Relaxed structures: P6/mmm MgB2(10-11) on C2/m CuAl(11-2)

4 cells of MgB2(10-11) on 1 of CuAl(11-2), with [1-210] along [1-10]; the film is strained by +2.7% and −2.7% in the plane and +0.5% along its normal. The learned potential PET-MAD placed the film on the substrate, for up to three pairs of terminations. DFT then relaxed up to 6 Å on each side of the interface, with the rest of the substrate held and the rest of the film rigid, and the same atoms of each slab alone.

The interface (25 Al, 48 B, 25 Cu and 24 Mg atoms), relaxed in r2SCAN+rVV10:
122
Lattice="6.3022 0 0 0.0101 8.5358 0 0 0 38.4" pbc="T T F"
Cu 6.159 2.553 7.243
Cu 1.83 1.187 7.627
Al 1.92 3.657 7.782
Al 1.249 7.318 7.93
Al 3.72 8.312 7.987
Cu 3.179 5.827 8.072
Cu 3.994 2.217 8.337
Al 5.208 4.437 8.345
Al 6.101 0.803 8.894
Cu 5.325 6.84 8.922
Cu 1.034 5.375 9.407
Cu 3.105 4.062 9.988
Al 2.356 1.536 10.077
Al 3.083 6.561 10.405
Cu 4.448 0.136 10.553
Al 4.907 2.659 10.647
Cu 5.301 5.136 10.865
Al 0.378 7.273 10.955
Cu 0.333 1.229 11.428
Al 1.137 3.747 11.357
Cu 2.388 8.36 11.97
Al 3.638 4.455 12.522
Cu 4.421 6.973 12.495
Al 4.406 0.922 12.911
Cu 5.765 3.048 13.035
Al 6.196 5.558 13.198
Cu 0.324 8.068 13.361
Al 1.673 1.658 13.484
Cu 1.655 4.138 13.936
Al 2.426 6.642 13.893
Cu 3.722 2.785 14.467
Cu 5.761 1.379 14.915
Al 4.941 7.328 15.001
Al 5.78 3.878 15.566
Cu 0.763 5.965 15.626
Al 1.15 8.409 15.788
Cu 1.697 2.393 15.877
Al 2.958 4.538 16.052
Al 3.703 0.94 16.258
Cu 2.95 6.98 16.37
Cu 5.015 5.859 17.021
Al 6.239 1.717 17.286
Cu 1.976 0.719 18.13
Cu 0.602 5.102 18.182
Cu 3.142 5.167 18.361
Al 0.131 7.61 18.52
Cu 4.506 1.075 18.562
Al 1.955 3.122 18.574
Al 4.961 3.589 18.578
Al 3.474 7.473 18.7
B 0.286 3.955 20.108
B 1.784 8.202 20.117
B 3.386 3.96 20.152
B 4.925 8.255 20.172
Mg 0.202 1.589 20.484
Mg 4.968 5.863 20.529
Mg 1.788 5.847 20.555
Mg 3.325 1.592 20.669
B 1.811 3.439 20.837
B 4.981 3.474 20.814
B 0.22 7.737 20.807
B 3.356 7.707 20.872
B 1.797 2.433 22.29
B 4.97 2.444 22.281
B 0.218 6.702 22.268
B 3.363 6.69 22.292
Mg 1.778 0.045 22.67
Mg 4.948 0.046 22.678
Mg 0.225 4.32 22.662
Mg 3.378 4.318 22.675
B 0.224 1.918 22.982
B 3.379 1.929 23.005
B 1.791 6.181 22.989
B 4.946 6.189 22.987
B 0.221 0.88 24.412
B 3.378 0.882 24.416
B 1.793 5.145 24.412
B 4.952 5.15 24.411
Mg 1.798 2.75 24.773
Mg 4.952 2.752 24.775
Mg 0.222 7.016 24.771
Mg 3.377 7.016 24.769
B 1.795 0.352 25.131
B 4.946 0.352 25.131
B 0.224 4.62 25.131
B 3.375 4.62 25.131
B 0.223 3.582 26.547
B 3.374 3.582 26.547
B 1.803 7.85 26.547
B 4.955 7.85 26.547
Mg 0.219 1.191 26.883
Mg 3.37 1.191 26.883
Mg 1.799 5.459 26.883
Mg 4.95 5.459 26.883
B 1.799 3.057 27.248
B 4.95 3.057 27.248
B 0.228 7.325 27.248
B 3.38 7.325 27.248
B 1.798 2.035 28.69
B 4.949 2.035 28.69
B 0.227 6.303 28.69
B 3.378 6.303 28.69
Mg 0.223 3.916 28.925
Mg 3.374 3.916 28.925
Mg 1.803 8.184 28.925
Mg 4.955 8.184 28.925
B 0.222 1.57 29.38
B 3.373 1.57 29.38
B 1.803 5.838 29.38
B 4.954 5.838 29.38
B 0.221 0.543 30.978
B 3.372 0.543 30.978
B 1.801 4.811 30.978
B 4.953 4.811 30.978
Mg 1.796 2.443 31.17
Mg 4.947 2.443 31.17
Mg 0.225 6.711 31.17
Mg 3.376 6.711 31.17
B 1.798 0.102 31.296
B 4.949 0.102 31.296
B 0.227 4.37 31.296
B 3.378 4.37 31.296

The strained slab of P6/mmm MgB2(10-11) alone (48 B and 24 Mg atoms), relaxed in r2SCAN+rVV10:
72
Lattice="6.3022 0 0 0.0101 8.5358 0 0 0 24" pbc="T T F"
B 0.216 3.76 6.455
B 3.367 3.76 6.455
B 1.796 8.028 6.455
B 4.947 8.028 6.455
Mg 0.213 1.439 6.657
Mg 3.365 1.439 6.657
Mg 1.794 5.707 6.657
Mg 4.945 5.707 6.657
B 1.791 3.355 6.77
B 4.942 3.355 6.77
B 0.221 7.623 6.77
B 3.372 7.623 6.77
B 1.79 2.372 8.428
B 4.941 2.372 8.428
B 0.22 6.64 8.428
B 3.371 6.64 8.428
Mg 1.788 0.024 8.887
Mg 4.939 0.024 8.887
Mg 0.218 4.292 8.887
Mg 3.369 4.292 8.887
B 0.215 1.907 9.095
B 3.366 1.907 9.095
B 1.795 6.175 9.095
B 4.946 6.175 9.095
B 0.214 0.873 10.568
B 3.365 0.873 10.568
B 1.795 5.141 10.568
B 4.946 5.141 10.568
Mg 1.792 2.747 10.947
Mg 4.943 2.747 10.947
Mg 0.222 7.014 10.947
Mg 3.373 7.014 10.947
B 1.79 0.35 11.292
B 4.941 0.35 11.292
B 0.219 4.618 11.292
B 3.37 4.618 11.292
B 0.218 3.58 12.708
B 3.369 3.58 12.708
B 1.798 7.848 12.708
B 4.949 7.848 12.708
Mg 0.214 1.188 13.045
Mg 3.365 1.188 13.045
Mg 1.794 5.456 13.045
Mg 4.945 5.456 13.045
B 1.794 3.055 13.41
B 4.945 3.055 13.41
B 0.223 7.322 13.41
B 3.374 7.322 13.41
B 1.792 2.033 14.851
B 4.943 2.033 14.851
B 0.222 6.301 14.851
B 3.373 6.301 14.851
Mg 0.218 3.913 15.086
Mg 3.369 3.913 15.086
Mg 1.798 8.181 15.086
Mg 4.949 8.181 15.086
B 0.217 1.568 15.542
B 3.368 1.568 15.542
B 1.798 5.836 15.542
B 4.949 5.836 15.542
B 0.216 0.541 17.139
B 3.367 0.541 17.139
B 1.796 4.809 17.139
B 4.947 4.809 17.139
Mg 1.79 2.441 17.331
Mg 4.942 2.441 17.331
Mg 0.22 6.709 17.331
Mg 3.371 6.709 17.331
B 1.793 0.1 17.458
B 4.944 0.1 17.458
B 0.222 4.368 17.458
B 3.373 4.368 17.458

The interface (25 Al, 48 B, 25 Cu and 24 Mg atoms), relaxed in r2SCAN+rVV10:
122
Lattice="6.3022 0 0 0.0101 8.5358 0 0 0 38.4" pbc="T T F"
Cu 1.863 1.138 7.327
Al 1.709 3.488 7.706
Al 1.257 7.365 7.663
Al 3.765 8.29 7.659
Cu 3.208 5.741 7.764
Cu 3.946 2.247 8.038
Al 5.293 4.324 8.114
Al 6.083 1.038 8.459
Cu 5.335 6.806 8.602
Cu 1.04 5.389 9.074
Cu 3.118 4.082 9.709
Al 2.361 1.5 9.798
Al 3.103 6.582 10.067
Cu 4.489 0.141 10.204
Al 4.886 2.647 10.367
Cu 5.31 5.143 10.576
Al 0.384 7.286 10.626
Al 1.127 3.74 11.029
Cu 0.33 1.224 11.113
Cu 2.393 8.35 11.659
Al 3.638 4.455 12.21
Cu 4.432 6.975 12.181
Al 4.406 0.922 12.599
Cu 5.765 3.048 12.722
Al 6.196 5.558 12.885
Cu 0.324 8.068 13.048
Al 1.673 1.658 13.172
Cu 1.668 4.144 13.588
Al 2.45 6.661 13.561
Cu 3.691 2.774 14.156
Cu 5.72 1.352 14.649
Al 4.958 7.339 14.722
Al 5.696 3.858 15.144
Cu 0.756 5.951 15.215
Al 1.157 8.436 15.456
Cu 1.622 2.412 15.575
Al 3 4.542 15.762
Al 3.686 1.002 15.99
Cu 3.013 7.03 16.064
Cu 5.068 5.768 16.838
Al 6.185 1.734 17.107
Cu 0.718 4.227 17.206
Al 1.103 6.57 17.6
Cu 1.925 0.485 17.828
Cu 3.03 5.123 18.16
Cu 4.269 1.241 18.349
Al 2.258 2.83 18.328
Al 4.94 3.676 18.464
Al 3.649 7.42 18.464
Cu 6.102 8.182 18.638
B 1.608 8.135 20.044
B 0.096 3.899 20.132
B 3.246 3.922 20.051
B 4.737 8.252 20.158
Mg 0.063 1.585 20.433
Mg 1.643 5.796 20.422
Mg 4.825 5.848 20.471
Mg 3.188 1.537 20.604
B 1.657 3.414 20.676
B 4.828 3.457 20.727
B 0.06 7.714 20.748
B 3.177 7.686 20.724
B 1.648 2.41 22.2
B 4.816 2.407 22.212
B 0.063 6.672 22.185
B 3.196 6.662 22.187
Mg 1.621 0.018 22.595
Mg 4.79 0.019 22.607
Mg 0.068 4.304 22.604
Mg 3.214 4.3 22.588
B 0.07 1.904 22.897
B 3.219 1.916 22.918
B 1.639 6.155 22.892
B 4.785 6.173 22.902
B 0.068 0.864 24.332
B 3.222 0.866 24.336
B 1.637 5.129 24.327
B 4.788 5.136 24.328
Mg 1.644 2.736 24.695
Mg 4.794 2.738 24.698
Mg 0.066 7 24.69
Mg 3.218 7 24.684
B 1.638 0.338 25.047
B 4.789 0.338 25.047
B 0.067 4.606 25.047
B 3.219 4.606 25.047
B 0.066 3.568 26.463
B 3.217 3.568 26.463
B 1.647 7.836 26.463
B 4.798 7.836 26.463
Mg 0.062 1.176 26.799
Mg 3.213 1.176 26.799
Mg 1.643 5.444 26.799
Mg 4.794 5.444 26.799
B 1.642 3.043 27.165
B 4.793 3.043 27.165
B 0.071 7.31 27.165
B 3.223 7.31 27.165
B 1.641 2.021 28.606
B 4.792 2.021 28.606
B 0.07 6.289 28.606
B 3.221 6.289 28.606
Mg 0.066 3.901 28.841
Mg 3.217 3.901 28.841
Mg 1.647 8.169 28.841
Mg 4.798 8.169 28.841
B 0.066 1.556 29.297
B 3.217 1.556 29.297
B 1.646 5.824 29.297
B 4.797 5.824 29.297
B 0.064 0.529 30.894
B 3.215 0.529 30.894
B 1.645 4.797 30.894
B 4.796 4.797 30.894
Mg 1.639 2.429 31.086
Mg 4.79 2.429 31.086
Mg 0.068 6.697 31.086
Mg 3.219 6.697 31.086
B 1.641 0.088 31.212
B 4.792 0.088 31.212
B 0.071 4.356 31.212
B 3.222 4.356 31.212

The interface (25 Al, 48 B, 25 Cu and 24 Mg atoms), relaxed in r2SCAN+rVV10:
122
Lattice="6.3022 0 0 0.0101 8.5358 0 0 0 38.4" pbc="T T F"
Al 3.729 8.333 7.297
Cu 3.199 5.82 7.411
Al 1.278 7.46 7.497
Al 1.531 3.224 7.705
Cu 3.858 2.219 7.803
Al 5.266 4.297 7.795
Al 6.042 1.057 8.105
Cu 5.325 6.798 8.27
Cu 1.033 5.372 8.761
Al 2.221 1.096 9.236
Cu 3.146 4.152 9.345
Al 3.09 6.616 9.736
Cu 4.483 0.145 9.878
Al 4.819 2.637 10.082
Cu 5.314 5.143 10.267
Al 0.372 7.294 10.303
Al 1.15 3.696 10.689
Cu 0.32 1.233 10.788
Cu 2.389 8.354 11.368
Al 3.626 4.461 11.9
Cu 4.427 6.976 11.857
Al 4.406 0.922 12.274
Cu 5.765 3.048 12.397
Al 6.196 5.558 12.56
Cu 0.324 8.068 12.723
Al 1.673 1.658 12.847
Al 2.45 6.661 13.236
Cu 1.668 4.144 13.263
Cu 3.688 2.76 13.825
Cu 5.738 1.355 14.331
Al 4.938 7.359 14.416
Al 5.723 3.81 14.781
Cu 0.769 5.965 14.893
Al 1.197 8.451 15.062
Cu 1.641 2.391 15.267
Al 2.959 4.528 15.471
Al 3.79 1.083 15.718
Cu 2.975 7.023 15.826
Cu 5.023 5.561 16.34
Cu 0.77 4.248 16.821
Al 6.176 1.833 16.913
Cu 2.008 0.652 17.247
Al 0.873 6.67 17.308
Al 4.601 7.522 17.608
Cu 2.975 5.329 17.942
Al 2.387 2.968 18.025
Cu 4.252 1.313 18.26
Al 4.977 3.886 18.353
Cu 0.123 0.035 18.69
Cu 2.624 7.577 18.858
B 2.941 4.138 20
B 4.453 8.484 20.041
B 6.074 4.175 20.186
B 1.334 8.398 20.317
Mg 1.295 6.009 20.39
Mg 4.468 6.108 20.419
Mg 2.927 1.802 20.527
Mg 6.042 1.875 20.471
B 1.353 3.683 20.664
B 4.509 3.736 20.731
B 6.029 7.973 20.761
B 2.885 7.996 20.862
B 1.351 2.677 22.202
B 4.498 2.669 22.228
B 6.077 6.928 22.207
B 2.925 6.927 22.254
Mg 4.494 0.283 22.608
Mg 2.914 4.558 22.587
Mg 6.064 4.564 22.613
Mg 1.335 0.297 22.657
B 2.923 2.176 22.916
B 6.072 2.176 22.906
B 1.339 6.419 22.917
B 4.487 6.426 22.918
B 1.356 5.387 24.346
B 2.925 1.128 24.354
B 6.069 1.129 24.354
B 4.514 5.391 24.351
Mg 1.348 2.999 24.707
Mg 4.498 3 24.709
Mg 2.931 7.26 24.711
Mg 6.076 7.263 24.708
B 1.344 0.603 25.065
B 4.496 0.603 25.065
B 2.925 4.87 25.065
B 6.076 4.87 25.065
B 2.924 3.832 26.481
B 6.075 3.832 26.481
B 1.353 8.1 26.481
B 4.504 8.1 26.481
Mg 2.92 1.441 26.817
Mg 6.071 1.441 26.817
Mg 1.349 5.709 26.817
Mg 4.5 5.709 26.817
B 1.349 3.307 27.183
B 4.5 3.307 27.183
B 2.929 7.575 27.183
B 6.08 7.575 27.183
B 1.347 2.285 28.624
B 4.498 2.285 28.624
B 2.928 6.553 28.624
B 6.079 6.553 28.624
Mg 2.924 4.166 28.859
Mg 6.075 4.166 28.859
Mg 1.353 8.434 28.859
Mg 4.504 8.434 28.859
B 2.923 1.82 29.314
B 6.074 1.82 29.314
B 1.353 6.088 29.314
B 4.504 6.088 29.314
B 2.922 0.793 30.912
B 6.073 0.793 30.912
B 1.351 5.061 30.912
B 4.502 5.061 30.912
Mg 1.345 2.693 31.104
Mg 4.496 2.693 31.104
Mg 2.926 6.961 31.104
Mg 6.077 6.961 31.104
B 1.348 0.352 31.23
B 4.499 0.352 31.23
B 2.928 4.62 31.23
B 6.079 4.62 31.23
